Relaxed surfaces of TeSZn2 (I-42d)

Miller indices refer to the conventional cell with roughly a = 5.7 Å, c = 11.4 Å. A slab's termination, or an adsorbate's site, needn't be the most stable one. Unless it was free, the lattice is the bulk crystal's, which may come from another functional.

A (110) slab (6 S, 6 Te and 12 Zn atoms), relaxed in r2SCAN+rVV10:
24
Lattice="6.9958 0 0 -2.3131 6.6023 0 0 0 24.7076" pbc="T T F"
Te 2.383 3.233 6.99
S 0.003 0.033 7.244
Zn 2.721 5.654 7.716
Zn 0.167 2.219 7.854
Zn -1.294 5.697 9.094
Zn 3.485 2.681 9.315
S 5.77 3.353 9.293
Te 3.417 0.055 9.413
Zn 0.026 2.664 11.19
Te 6.934 0.038 11.337
S 2.28 3.352 11.26
Zn 2.189 5.686 11.598
Zn 3.345 2.385 13.109
S 3.436 0.05 13.447
Te 5.777 3.339 13.37
Zn -1.131 5.965 13.518
Te 2.26 3.356 15.295
S 6.926 0.052 15.415
Zn 2.328 5.983 15.392
Zn -0.137 2.396 15.614
Zn -0.99 5.52 16.853
Zn 3.877 2.353 16.991
S -1.154 3.334 17.463
Te 1.227 6.534 17.718

A (102) slab (12 S, 12 Te and 24 Zn atoms), relaxed in r2SCAN+rVV10:
48
Lattice="5.7236 0 0 0 16.1643 0 0 0 24.6918" pbc="T T F"
Te 0.06 16.132 6.95
Te 5.715 12.029 7.005
S 0.063 4.137 7.238
S 5.708 8.112 7.29
Zn 4.705 2.196 7.619
Zn 4.805 6.094 7.774
Zn 4.443 14.123 7.802
Zn 4.538 9.944 7.94
Zn 1.333 8.258 9.158
Zn 1.506 12.086 9.152
Te 2.77 2 9.28
Zn 1.145 4.059 9.279
Te 2.778 6.089 9.346
S 2.76 14.099 9.347
Zn 1.319 15.972 9.259
S 2.77 10.106 9.394
Zn 4.184 14.292 11.231
S 5.651 16.137 11.212
Zn 4.446 1.994 11.304
S 5.653 4.024 11.314
Te 5.644 12.114 11.278
Te 5.65 8.087 11.384
Zn 4.228 5.892 11.531
Zn 3.966 10.106 11.453
Zn 1.366 4.18 13.161
Zn 1.104 16.13 13.239
Te 2.788 1.985 13.308
S 2.791 6.048 13.378
Zn 1.584 8.078 13.388
Te 2.782 14.123 13.414
S 2.789 10.1 13.48
Zn 1.322 11.944 13.461
Te 5.64 3.983 15.346
S 5.622 12.137 15.345
S 5.632 16.13 15.298
Zn 4.007 6.013 15.413
Te 5.632 8.072 15.412
Zn 4.181 10.264 15.433
Zn 4.195 1.814 15.534
Zn 4.367 14.151 15.54
Zn 1.677 0.128 16.752
Zn 1.944 3.978 16.918
Zn 1.581 12.114 16.889
Zn 1.843 7.876 17.073
S 2.846 1.96 17.402
S 2.925 5.936 17.454
Te 2.922 10.104 17.742
Te 2.853 14.207 17.687

A (001) slab (6 S, 6 Te and 12 Zn atoms), relaxed in r2SCAN+rVV10:
24
Lattice="5.7236 0 0 0 5.7236 0 0 0 31.3789" pbc="T T F"
Zn 4.305 1.618 8.331
Te 0.186 5.526 8.308
S 2.702 3.007 8.635
Zn 1.579 1.41 9.958
Zn 4.117 4.335 9.959
S 2.87 0.019 11.383
Te 5.706 2.855 11.437
Zn 1.465 4.525 12.819
Zn 4.262 1.2 12.85
S 0.002 5.718 14.244
Te 2.854 2.864 14.284
Zn 1.172 1.431 15.689
Zn 4.543 4.293 15.689
S 0.002 2.868 17.135
Te 2.854 5.721 17.094
Zn 4.262 1.661 18.529
Zn 1.465 4.061 18.56
Te 5.706 0.006 19.942
S 2.87 2.843 19.996
Zn 1.579 1.451 21.42
Zn 4.117 4.25 21.42
S 2.702 5.579 22.744
Zn 4.305 1.244 23.048
Te 0.186 3.059 23.071

A (103) slab (16 S, 16 Te and 32 Zn atoms), relaxed in r2SCAN+rVV10 with the first 22 atoms held:
64
Lattice="10.6986 0 0 3.062 11.03 0 0 0 26.9329" pbc="T T F"
S 11.436 2.765 11.486
S 12.967 8.28 11.486
Zn 2.967 3.389 11.882
Zn 4.498 8.904 11.882
S 4.556 1.705 12.278
S 6.087 7.22 12.278
Zn 6.661 2.606 12.803
Zn 8.192 8.121 12.803
Te 8.374 0.645 13.07
Te 9.905 6.16 13.07
Zn 10.729 1.719 13.466
Zn 12.26 7.234 13.466
Te 3.025 5.1 13.862
Te 4.556 10.615 13.862
Zn 3.973 0.382 14.129
Zn 5.504 5.897 14.129
S 6.843 4.04 14.655
S 8.374 9.555 14.655
Zn 9.073 4.664 15.051
Zn 10.604 10.179 15.051
S 10.662 2.98 15.447
S 12.193 8.495 15.447
Te 1.179 2.169 7.215
Te 3.016 8.208 7.244
Zn 3.251 10.74 7.624
Zn 3.521 2.692 8.24
S 5.3 1.283 8.253
S 6.895 6.793 8.307
Zn 5.332 8.373 8.32
S 10.707 5.928 9.025
S 9.085 0.441 9.145
Zn 7.278 1.892 9.113
Zn 8.923 7.291 9.146
Zn 2.01 6.998 9.477
Zn 0.42 1.513 9.632
Te 3.672 4.845 9.756
Te 5.289 10.425 9.929
Zn 4.63 0.411 10.292
Zn 6.075 5.864 10.276
Te 7.674 3.844 10.704
Te 9.172 9.338 10.69
Zn 10.208 4.708 10.899
Zn 11.662 10.128 10.98
Zn 3.573 9.387 15.946
Zn 2.012 4.026 16.041
Te 3.728 1.982 16.217
Te 5.309 7.43 16.252
Zn 6.099 2.98 16.641
Zn 7.7 8.377 16.657
Te 7.622 0.861 17
Te 9.241 6.274 17.182
Zn 10.251 1.741 17.29
Zn 11.777 7.26 17.464
Zn 3.021 0.095 17.777
Zn 4.499 5.56 17.829
S 3.804 10.803 17.772
S 2.256 5.317 17.919
S 7.465 9.598 18.64
Zn 9.625 10.151 18.623
S 5.98 4.072 18.667
Zn 8.222 4.357 18.688
Zn 9.546 0.087 19.321
Te 9.967 2.701 19.709
Te 11.52 8.818 19.699
